Relaxed structures: Cd3F2Br4

In Cd3F2Br4, a fraction x of the Br atoms was replaced by Cl. Every composition used one cell of 9 atoms with 4 of these sites, and the atoms and the lattice relaxed.

Cd3F2Br4 (I4/mmm), relaxed in PBE (Quantum ESPRESSO):
{"group": "I4/mmm", "cell": {"a": 8.104, "c": 8.592}, "sites": [["Br", "8h", 0.2343, 0.2343, 0.5], ["Cd", "2b", 0, 0, 0.5], ["Cd", "4c", 0, 0.5, 0], ["F", "4d", 0, 0.5, 0.25]]}

Cd3F2Br3Cl (Fmm2), relaxed in PBE (Quantum ESPRESSO):
{"group": "Fmm2", "cell": {"a": 8.576, "b": 11.121, "c": 11.524}, "sites": [["Br", "4a", 0, 0, 0.7351], ["Br", "8c", 0, 0.2398, 0.498], ["Cd", "4a", 0, 0, 0.5029], ["Cd", "8c", 0, 0.2433, 0.2498], ["Cl", "4a", 0, 0, 0.2782], ["F", "8b", 0.25, 0.25, 0.2441]]}

Cd3F2Br2Cl2 (Fmmm), relaxed in PBE (Quantum ESPRESSO):
{"group": "Fmmm", "cell": {"a": 8.576, "b": 10.781, "c": 11.578}, "sites": [["Br", "8h", 0, 0.2461, 0.5], ["Cd", "4b", 0, 0, 0.5], ["Cd", "8c", 0, 0.25, 0.25], ["Cl", "8i", 0, 0, 0.2776], ["F", "8f", 0.25, 0.25, 0.25]]}

Cd3F2BrCl3 (Fmm2), relaxed in PBE (Quantum ESPRESSO):
{"group": "Fmm2", "cell": {"a": 8.561, "b": 11.247, "c": 10.855}, "sites": [["Br", "4a", 0, 0, 0.2528], ["Cd", "4a", 0, 0, 0.4965], ["Cd", "8c", 0, 0.2436, 0.7515], ["Cl", "4a", 0, 0, 0.7317], ["Cl", "8c", 0, 0.2271, 0.502], ["F", "8b", 0.25, 0.25, 0.256]]}

Cd3F2Cl4 (I4/mmm), relaxed in PBE (Quantum ESPRESSO):
{"group": "I4/mmm", "cell": {"a": 7.724, "c": 8.558}, "sites": [["Cd", "2b", 0, 0, 0.5], ["Cd", "4c", 0, 0.5, 0], ["Cl", "8h", 0.2325, 0.2325, 0.5], ["F", "4d", 0, 0.5, 0.25]]}
